Relaxed surfaces of ZnIn2S4 (Fd-3m)

Miller indices refer to the conventional cell with roughly a = 10.6 Å. A slab's termination, or an adsorbate's site, needn't be the most stable one. Unless it was free, the lattice is the bulk crystal's, which may come from another functional.

A (310) slab (28 In, 56 S and 14 Zn atoms), relaxed in r2SCAN+rVV10 with the first 42 atoms held:
98
Lattice="10.5996 0 0 0 16.7595 0 0 0 25.3108" pbc="T T F"
S 10.559 0.812 10.522
S 5.34 9.192 10.522
In 7.95 0.838 10.573
S 5.34 0.864 10.625
Zn 9.275 5.028 10.573
In 7.95 9.218 10.573
S 10.559 9.243 10.625
Zn 6.625 13.408 10.573
S 7.909 3.3 11.437
S 2.691 3.403 11.386
In 5.3 3.352 11.411
In 0 11.732 11.411
S 7.99 11.68 11.437
S 2.609 11.783 11.386
Zn 1.325 1.676 12.249
S 5.259 5.84 12.198
In 2.65 5.866 12.249
Zn 3.975 10.056 12.249
S 0.041 14.22 12.198
In 2.65 14.246 12.249
S 0.041 5.892 12.301
S 5.259 14.271 12.301
In 5.3 0 13.087
S 7.909 0.051 13.062
S 2.609 8.328 13.113
In 0 8.38 13.087
S 7.99 8.431 13.062
S 2.691 16.708 13.113
S 5.34 2.488 13.874
In 7.95 2.514 13.925
Zn 6.625 6.704 13.925
In 7.95 10.894 13.925
S 10.559 10.868 13.874
Zn 9.275 15.084 13.925
S 10.559 2.54 13.977
S 5.34 10.919 13.977
S 2.609 5.079 14.737
S 2.691 13.459 14.737
In 0 5.028 14.763
S 7.99 4.976 14.789
In 5.3 13.408 14.763
S 7.909 13.356 14.789
S 5.326 0.087 6.989
S 10.573 8.467 6.989
S 5.716 7.757 7.163
S 10.184 16.137 7.163
In 8.191 7.932 7.498
In 7.709 16.312 7.498
S 2.523 1.795 7.766
S 2.777 10.175 7.766
Zn 5.718 2.145 7.956
Zn 10.182 10.525 7.956
In 0.058 1.749 8.206
S 8.016 1.953 8.184
In 5.242 10.129 8.206
S 7.884 10.333 8.184
S 10.586 4.272 8.628
S 5.314 12.652 8.628
S 5.043 4.147 8.801
S 0.257 12.527 8.801
Zn 3.782 0.103 8.874
Zn 1.518 8.483 8.874
In 2.454 4.055 8.987
In 2.845 12.435 8.987
S 2.731 6.629 9.6
In 5.31 6.74 9.639
S 2.569 15.009 9.6
In 10.59 15.12 9.639
S 7.931 6.716 9.695
S 7.969 15.096 9.695
S 5.244 7.582 15.544
S 0.056 15.962 15.544
S 10.566 7.493 15.573
S 5.334 15.872 15.573
Zn 3.921 3.285 15.669
Zn 1.379 11.665 15.669
In 2.599 7.532 15.958
In 2.701 15.912 15.958
In 0.166 1.76 16.346
In 5.133 10.14 16.346
S 8.153 1.588 16.452
S 7.746 9.968 16.452
S 2.63 1.622 16.642
S 2.669 10.001 16.642
Zn 8.632 7.893 16.808
Zn 7.268 16.272 16.808
In 7.907 4.213 17.206
In 7.993 12.593 17.206
S 10.411 4.111 17.265
S 5.488 12.491 17.265
S 5.435 3.811 17.446
S 10.464 12.191 17.446
In 5.236 6.261 17.72
In 0.064 14.64 17.72
S 7.675 6.534 18.345
S 3.003 6.839 18.309
S 8.224 14.914 18.345
S 2.297 15.219 18.309
